Relaxed structures from a DFT study of Ga on Si's site in SiO2 (P3221)

They can include metastable forms and reference structures, such as a clean host or a free molecule. Learned potentials proposed many of the starting structures, and made any amorphous part.

A periodic cell (GaO96Si47, charge -1), relaxed in r2SCAN:
144
Lattice="-12.2978 4.2601 0 -2.4596 -12.7802 0 7.3787 4.2601 10.8319" pbc="T T T"
Si -6.034 -10.513 0.014
Si -8.492 -6.279 0.037
Ga -13.413 -6.179 0.003
O -7.003 -6.016 0.608
O -2.162 -6.014 0.594
O -11.725 -5.92 0.584
O -9.552 -1.779 0.646
O -4.626 -1.771 0.644
O -11.997 2.48 0.637
O -7.075 2.518 0.619
O -4.581 -10.298 0.658
O -4.579 -6.768 1.174
O -12.008 -2.525 1.165
O -7.084 -2.503 1.156
O -2.165 -2.496 1.166
O -9.527 1.766 1.158
O -4.61 1.783 1.161
O -9.386 -6.791 1.28
O -2.118 -11.084 1.366
Si -10.908 -6.511 1.8
Si -6.043 -6.53 1.803
Si -1.184 -6.541 1.77
Si -8.54 -2.266 1.806
Si -3.626 -2.275 1.812
Si -10.987 2 1.8
Si -6.076 2.018 1.785
Si -3.592 -10.803 1.853
O -11.508 -7.894 2.407
O -6.585 -7.908 2.44
O -1.716 -7.909 2.432
O -11.498 0.608 2.44
O -6.601 0.629 2.42
O -4.136 -3.665 2.453
O -9.042 -3.649 2.458
O -1.764 0.617 2.472
O -1.102 -5.405 2.928
O -3.625 -9.66 3.021
O -5.999 -5.42 2.98
O -3.586 -1.176 2.995
O -8.462 -1.138 2.963
O 1.371 -1.14 2.96
O -6.013 3.125 2.961
O -10.852 -5.467 3.053
Si -7.526 -8.519 3.605
Si -2.64 -8.53 3.602
Si -9.951 -4.278 3.64
Si -5.073 -4.27 3.625
Si -0.158 -4.275 3.583
Si -7.518 0.008 3.596
Si -2.661 -0.018 3.637
Si -9.991 4.288 3.566
O -3.541 -7.354 4.243
O -1.082 -3.119 4.224
O -8.453 1.149 4.246
O -8.453 -7.374 4.258
O -10.898 -3.134 4.27
O -6.012 -3.121 4.255
O -3.61 1.102 4.303
O 1.372 1.147 4.252
O -6.564 -0.61 4.743
O -9.056 3.664 4.734
O -1.689 -9.131 4.769
O -4.15 -4.878 4.805
O 0.76 -4.901 4.758
O -8.984 -4.849 4.805
O -1.708 -0.634 4.79
O -4.134 3.631 4.767
Si -8.508 -6.259 5.425
Si -3.611 -6.266 5.428
Si 1.309 -6.265 5.42
Si -6.07 -1.992 5.415
Si -1.159 -2.018 5.406
Si -8.533 2.292 5.388
Si -3.638 2.25 5.437
Si 1.297 2.265 5.409
O -7.074 2.569 6.018
O -7.045 -6.059 6.065
O -2.154 -6.012 6.073
O -4.609 -1.779 6.063
O 0.297 -1.763 6.05
O -9.545 -1.728 6.074
O -2.177 2.47 6.081
O 2.752 2.508 6.064
O -4.598 -6.826 6.577
O 0.304 -6.773 6.579
O -2.149 -2.551 6.562
O -7.094 -2.461 6.567
O 2.763 -2.468 6.554
O -4.644 1.787 6.611
O 0.295 1.761 6.576
O -7.074 6.035 6.577
Si -6.053 -6.582 7.23
Si -1.147 -6.521 7.23
Si -3.607 -2.317 7.218
Si -8.536 -2.224 7.245
Si 1.311 -2.243 7.215
Si -6.124 2.019 7.207
Si -1.159 1.981 7.239
Si 3.765 2.013 7.22
O -4.108 -3.723 7.816
O -6.709 0.639 7.773
O -4.15 4.813 7.847
O -1.677 -7.904 7.868
O 3.239 -7.885 7.856
O 0.794 -3.625 7.865
O -1.657 0.595 7.895
O 3.255 0.629 7.874
O -5.969 -5.494 8.401
O -1.054 -5.409 8.397
O 3.796 -5.377 8.413
O -3.508 -1.196 8.378
O 1.373 -1.117 8.373
O -6.064 3.111 8.399
O -1.086 3.113 8.394
O 3.831 3.134 8.381
Si 2.317 -8.508 9.025
Si -5.104 -4.255 8.997
Si -0.122 -4.259 9.039
Si -2.599 -0.05 9.048
Si 2.297 0.028 9.031
Si -7.59 0.08 9.027
Si -5.091 4.232 9.027
Si -0.162 4.271 9.032
O -6.082 -3.116 9.478
O 3.721 -2.99 9.55
O 1.349 1.188 9.633
O 1.379 -7.374 9.679
O -1.07 -3.135 9.697
O -3.539 1.106 9.666
O -6.007 5.393 9.669
O -1.097 5.424 9.655
O 0.831 -4.868 10.191
O -4.159 -4.849 10.189
O -1.656 -0.646 10.218
O 3.193 -0.552 10.244
O -6.674 -0.341 10.243
O -4.155 3.602 10.183
O 5.701 3.633 10.183
O 0.768 3.669 10.211
Si 3.743 -1.97 10.802
Si -3.629 2.22 10.829
Si 1.293 2.275 10.828
Si 6.222 2.256 10.83
Si -1.166 6.554 10.816

A periodic cell (GaO96Si47, charge +1, net moment 2 μB), relaxed in HSEsol:
144
Lattice="-12.3311 4.2716 0 -2.4662 -12.8149 0 7.3987 4.2716 10.8366" pbc="T T T"
Si -8.511 -6.274 0.013
Si -3.622 -6.282 0.019
Si -1.188 -2.016 0.027
O -11.825 -6.006 0.538
O -4.679 -10.288 0.644
O -7.043 -6.028 0.623
O -4.668 -1.799 0.623
O -7.126 2.486 0.648
O -2.176 -5.998 0.666
O -9.598 -1.774 0.659
O -12.083 2.514 0.691
O -12.054 -2.532 1.133
O -7.131 -2.488 1.127
O -9.598 1.769 1.094
O -4.663 1.757 1.137
O -1.801 -11.111 1.249
O -9.455 -6.755 1.226
O -4.608 -6.763 1.201
O -2.21 -2.488 1.186
Ga -3.452 -10.899 1.723
Si -10.938 -6.504 1.792
Si -6.078 -6.525 1.81
Si -1.149 -6.5 1.787
Si -3.685 -2.305 1.78
Si -8.568 -2.247 1.801
Si -11.018 2.019 1.79
Si -6.106 2.013 1.795
O -11.499 -7.865 2.441
O -6.595 -7.903 2.453
O -1.713 -7.872 2.455
O -4.178 -3.668 2.453
O -9.063 -3.617 2.473
O -1.678 0.384 2.55
O -11.514 0.647 2.461
O -6.599 0.642 2.469
O -10.935 -5.376 2.943
O -8.471 -1.12 2.944
O 1.435 -1.119 2.926
O -6.007 3.148 2.932
O -6.025 -5.421 2.983
O -1.028 -5.415 2.964
O -3.68 -1.175 2.958
O -3.547 -9.667 3.188
Si -7.539 -8.542 3.591
Si -9.991 -4.261 3.616
Si -5.114 -4.268 3.622
Si -0.091 -4.279 3.609
Si -7.54 0.004 3.607
Si -9.952 4.277 3.573
Si -2.556 -8.407 3.685
Si -2.777 -0.116 3.712
O -8.458 -7.422 4.274
O -3.501 -7.327 4.336
O -1.046 -3.155 4.26
O -10.919 -3.138 4.296
O -6.034 -3.12 4.256
O -8.475 1.135 4.255
O -3.601 1.103 4.288
O 1.411 1.1 4.26
O -1.699 -9.257 4.726
O -9.034 3.637 4.731
O -4.127 3.614 4.722
O -9.067 -4.921 4.754
O -4.173 -4.856 4.791
O 0.835 -4.903 4.762
O -1.723 -0.686 4.765
O -6.613 -0.629 4.763
Si -8.565 -6.293 5.415
Si 1.322 -6.279 5.439
Si -1.145 -2.068 5.427
Si -6.108 -2.005 5.416
Si 1.313 2.186 5.43
Si -8.56 2.256 5.404
Si -3.659 2.261 5.433
Si -3.647 -6.194 5.49
O -7.131 -6.045 6.092
O -2.198 -5.958 6.124
O -9.586 -1.772 6.138
O -4.646 -1.764 6.055
O 0.276 -1.758 6.077
O -7.127 2.471 6.093
O -2.192 2.454 6.051
O 2.727 2.498 6.098
O 0.256 -6.752 6.548
O -2.194 -2.517 6.544
O 2.733 -2.497 6.535
O 0.256 1.727 6.537
O -7.133 6.032 6.546
O -4.667 -6.737 6.599
O -7.11 -2.496 6.572
O -4.663 1.792 6.586
Si -1.168 -6.501 7.241
Si -3.64 -2.271 7.209
Si 1.305 -2.261 7.218
Si -1.18 1.987 7.217
Si 3.773 2.01 7.234
Si -6.122 -6.511 7.252
Si -8.541 -2.257 7.263
Si -6.112 2.018 7.252
O -1.693 -7.894 7.843
O -4.131 -3.668 7.822
O 3.29 -7.904 7.926
O 0.774 -3.629 7.87
O -6.577 0.646 7.942
O -1.685 0.62 7.883
O 3.257 0.643 7.896
O -4.155 4.931 7.914
O -1.075 3.137 8.331
O -6.035 -5.377 8.388
O -1.069 -5.405 8.407
O 3.908 -5.412 8.414
O -3.528 -1.159 8.365
O 1.399 -1.139 8.361
O 3.877 3.144 8.367
O -6.034 3.168 8.372
Si 2.326 -8.539 9.044
Si -5.05 -4.268 9.002
Si -0.139 -4.259 9.039
Si -2.605 -0.027 9.039
Si 2.322 -0.012 9.031
Si -5.092 4.277 9.048
Si -0.144 4.268 8.995
Si -7.498 -0.013 9.086
O -5.919 -3.081 9.636
O 1.377 -7.41 9.679
O 3.886 -3.164 9.743
O -1.064 -3.128 9.7
O -3.537 1.11 9.683
O 1.369 1.107 9.674
O -6.024 5.402 9.723
O -1.072 5.392 9.662
O -4.116 -4.916 10.138
O 0.792 3.618 10.13
O 0.79 -4.899 10.182
O 3.243 -0.656 10.182
O -6.573 -0.646 10.247
O -1.664 -0.647 10.186
O -4.165 3.608 10.179
O 5.687 3.638 10.228
Si 1.279 -6.284 10.826
Si -5.917 -1.999 10.828
Si -3.633 2.238 10.825
Si 1.278 2.246 10.804
Si -1.161 6.522 10.803

A periodic cell (GaO96Si47, net moment 1 μB), relaxed in HSEsol:
144
Lattice="-12.3311 4.2716 0 -2.4662 -12.8149 0 7.3987 4.2716 10.8366" pbc="T T T"
Si -6.076 -10.573 0.004
Si -8.493 -6.304 0.033
Si -11.031 -2.026 0.012
Si -6.11 -2.008 0.004
Si -8.568 2.228 0.026
Ga -13.428 -6.048 0.125
O -11.732 -5.978 0.577
O -7.023 -6.029 0.622
O -2.178 -6.039 0.599
O -12.054 2.488 0.628
O -4.64 -10.354 0.68
O -4.665 -1.796 0.669
O -9.602 -1.749 0.689
O -7.131 2.498 0.674
O -12.058 -2.52 1.145
O -7.135 -2.492 1.143
O -2.196 -2.487 1.147
O -9.603 1.743 1.15
O -4.657 1.767 1.13
O -2.182 -11.155 1.249
O -4.598 -6.762 1.168
O -9.403 -6.815 1.258
Si -3.628 -10.846 1.839
Si -10.897 -6.536 1.807
Si -6.051 -6.521 1.806
Si -1.186 -6.539 1.763
Si -3.642 -2.267 1.816
Si -8.569 -2.241 1.819
Si -11.052 2.018 1.796
Si -6.087 2.02 1.806
O -11.526 -7.894 2.411
O -1.702 -7.92 2.409
O -6.581 -7.889 2.46
O -9.065 -3.615 2.483
O -4.128 -3.64 2.495
O 0.752 -3.613 2.464
O -1.726 0.623 2.512
O -6.601 0.653 2.47
O -1.098 -5.415 2.917
O 1.379 -1.102 2.908
O -5.982 3.154 2.938
O -3.56 -9.687 2.967
O -10.851 -5.461 3.014
O -5.994 -5.399 2.961
O -8.469 -1.11 2.959
O -3.578 -1.147 2.968
Si -10.013 4.307 3.549
Si -2.611 -8.552 3.582
Si -7.514 -8.536 3.599
Si -9.961 -4.286 3.638
Si -5.069 -4.274 3.636
Si -0.165 -4.295 3.595
Si -7.533 0.017 3.615
Si -2.649 -0.027 3.646
O -3.518 -7.4 4.239
O 1.392 1.16 4.224
O -8.449 -7.416 4.269
O -10.918 -3.18 4.299
O -1.095 -3.185 4.292
O -5.998 -3.145 4.302
O -3.578 1.095 4.318
O -8.457 1.151 4.275
O -1.663 -9.165 4.731
O 0.783 -4.949 4.717
O -6.599 -0.635 4.749
O -4.114 3.626 4.739
O -9.104 3.657 4.705
O -9 -4.895 4.778
O -4.161 -4.928 4.796
O -1.724 -0.69 4.786
Si -8.549 -6.296 5.416
Si -3.627 -6.311 5.412
Si 1.305 -6.298 5.412
Si -1.186 -2.056 5.432
Si -6.105 -2 5.427
Si -8.574 2.31 5.386
Si -3.653 2.252 5.432
Si 1.299 2.268 5.385
O -7.135 2.63 6.026
O -7.107 -6.086 6.094
O -2.202 -6.048 6.102
O -9.592 -1.752 6.081
O -4.661 -1.751 6.094
O 0.248 -1.792 6.097
O -2.219 2.47 6.118
O 2.734 2.497 6.067
O -4.646 -6.854 6.54
O 2.74 -2.45 6.535
O 0.266 1.779 6.518
O -7.128 6.044 6.542
O 0.278 -6.766 6.557
O -2.212 -2.556 6.576
O -7.125 -2.459 6.583
O -4.706 1.808 6.561
Si -6.087 -6.627 7.202
Si -1.154 -6.517 7.231
Si -8.576 -2.221 7.237
Si -3.632 -2.215 7.229
Si 1.308 -2.237 7.226
Si -1.154 2.008 7.231
Si 3.762 2.022 7.208
Si -6.164 2.065 7.178
O -6.773 0.694 7.729
O -1.652 -7.883 7.91
O 3.266 -7.88 7.885
O -4.206 -3.56 7.936
O 0.829 -3.614 7.899
O -1.613 0.638 7.933
O 3.259 0.661 7.895
O -4.157 4.841 7.877
O 3.863 3.161 8.339
O -5.952 -5.508 8.363
O -1.052 -5.376 8.361
O 3.822 -5.38 8.394
O -3.504 -1.1 8.365
O 1.393 -1.1 8.361
O -6.059 3.127 8.384
O -1.045 3.153 8.359
Si 2.331 -8.54 9.015
Si -5.047 -4.379 9.008
Si -0.101 -4.269 9.037
Si 2.314 0.03 9.034
Si -7.611 0.1 8.976
Si -5.102 4.235 9.037
Si -0.127 4.279 9.036
Si -2.558 -0.006 9.068
O -6.081 -3.183 9.565
O 3.753 -3.037 9.597
O 1.398 -7.428 9.695
O -1.038 -3.155 9.715
O -3.492 1.127 9.708
O 1.367 1.165 9.668
O -6.016 5.384 9.687
O -1.074 5.409 9.686
O -6.603 -0.358 10.108
O 5.732 3.612 10.146
O -4.168 -4.929 10.212
O 0.827 -4.929 10.171
O -1.65 -0.675 10.211
O 3.22 -0.581 10.217
O -4.166 3.604 10.18
O 0.787 3.65 10.2
Si 3.753 -1.979 10.809
Si 6.221 2.244 10.826

A periodic cell (GaO96Si47, charge -1), relaxed in HSEsol:
144
Lattice="-12.3311 4.2716 0 -2.4662 -12.8149 0 7.3987 4.2716 10.8366" pbc="T T T"
Si -6.057 -10.557 0.014
Si -8.519 -6.312 0.04
Ga -13.455 -6.203 0.005
O -7.049 -6.034 0.634
O -2.198 -6.043 0.611
O -11.783 -5.944 0.599
O -7.128 2.515 0.645
O -4.626 -10.334 0.685
O -9.614 -1.794 0.674
O -4.675 -1.788 0.671
O -12.066 2.48 0.665
O -12.074 -2.533 1.14
O -7.14 -2.504 1.127
O -2.207 -2.494 1.139
O -9.588 1.779 1.13
O -4.656 1.795 1.131
O -4.62 -6.779 1.152
O -2.151 -11.091 1.347
O -9.436 -6.805 1.262
Si -10.942 -6.516 1.799
Si -6.065 -6.531 1.805
Si -1.196 -6.546 1.767
Si -8.573 -2.258 1.807
Si -3.646 -2.266 1.813
Si -11.027 2.02 1.799
Si -6.1 2.036 1.784
Si -3.609 -10.811 1.858
O -11.533 -7.884 2.429
O -6.607 0.663 2.447
O -6.594 -7.895 2.466
O -1.716 -7.896 2.458
O -9.055 -3.626 2.488
O -4.136 -3.64 2.485
O -11.518 0.641 2.465
O -1.754 0.656 2.506
O -1.083 -5.394 2.895
O -8.461 -1.115 2.935
O 1.394 -1.119 2.933
O -6.004 3.158 2.934
O -3.62 -9.656 3.001
O -10.856 -5.459 3.028
O -5.989 -5.41 2.958
O -3.573 -1.149 2.967
Si -2.633 -8.55 3.606
Si -7.529 -8.543 3.604
Si -9.958 -4.293 3.643
Si -5.069 -4.28 3.631
Si -0.14 -4.29 3.58
Si -7.521 0.008 3.597
Si -2.649 -0.017 3.639
Si -10.003 4.298 3.564
O -8.454 -7.423 4.285
O -3.525 -7.397 4.279
O -10.901 -3.173 4.303
O -6.007 -3.155 4.287
O -1.058 -3.156 4.252
O -8.451 1.126 4.274
O -3.594 1.077 4.336
O 1.398 1.123 4.276
O -1.682 -9.19 4.742
O 0.773 -4.954 4.726
O -6.571 -0.645 4.718
O -9.072 3.639 4.704
O -4.133 3.606 4.739
O -8.992 -4.897 4.781
O -4.152 -4.92 4.787
O -1.701 -0.672 4.764
Si -8.539 -6.294 5.427
Si -3.629 -6.294 5.437
Si 1.304 -6.299 5.422
Si -6.096 -2.011 5.419
Si -1.169 -2.041 5.408
Si -3.657 2.242 5.44
Si -8.566 2.284 5.387
Si 1.289 2.255 5.408
O -7.129 2.572 6.044
O -7.099 -6.089 6.098
O -2.194 -6.031 6.107
O -4.655 -1.79 6.092
O 0.264 -1.776 6.083
O -9.606 -1.739 6.104
O -2.218 2.47 6.116
O 2.722 2.502 6.092
O -2.189 -2.554 6.535
O -7.147 -2.454 6.546
O 2.737 -2.468 6.528
O 0.258 1.771 6.547
O -7.129 6.057 6.55
O -4.644 -6.835 6.559
O 0.27 -6.784 6.554
O -4.693 1.803 6.586
Si -6.078 -6.586 7.238
Si -1.158 -6.522 7.235
Si -3.625 -2.31 7.219
Si -8.569 -2.213 7.248
Si 1.308 -2.235 7.218
Si -6.152 2.042 7.209
Si -1.171 2 7.243
Si 3.765 2.033 7.221
O -4.109 -3.703 7.841
O -6.719 0.674 7.801
O -1.67 -7.891 7.9
O 3.258 -7.873 7.884
O 0.809 -3.602 7.896
O -1.649 0.629 7.929
O 3.276 0.665 7.908
O -4.147 4.857 7.883
O -5.965 -5.48 8.38
O -1.029 -5.398 8.377
O 3.826 -5.366 8.392
O -3.491 -1.177 8.353
O 1.405 -1.095 8.35
O -6.061 3.146 8.376
O -1.062 3.145 8.371
O 3.863 3.171 8.351
Si 2.341 -8.531 9.026
Si -5.099 -4.264 9.002
Si -0.1 -4.27 9.044
Si 2.319 0.031 9.036
Si -7.599 0.084 9.031
Si -5.089 4.24 9.034
Si -0.145 4.284 9.036
Si -2.589 -0.052 9.053
O -6.069 -3.141 9.511
O 3.746 -3.013 9.57
O 1.408 -7.42 9.71
O -1.043 -3.17 9.73
O -3.526 1.08 9.698
O 1.371 1.17 9.658
O -6.001 5.379 9.703
O -1.08 5.414 9.684
O -4.157 -4.893 10.167
O 0.85 -4.914 10.168
O -1.655 -0.685 10.199
O 3.207 -0.578 10.231
O -6.692 -0.369 10.232
O -4.16 3.573 10.162
O 5.726 3.607 10.156
O 0.78 3.65 10.193
Si 3.743 -1.987 10.805
Si -3.649 2.206 10.834
Si 6.228 2.246 10.834
Si 1.284 2.266 10.832
Si -1.178 6.557 10.819
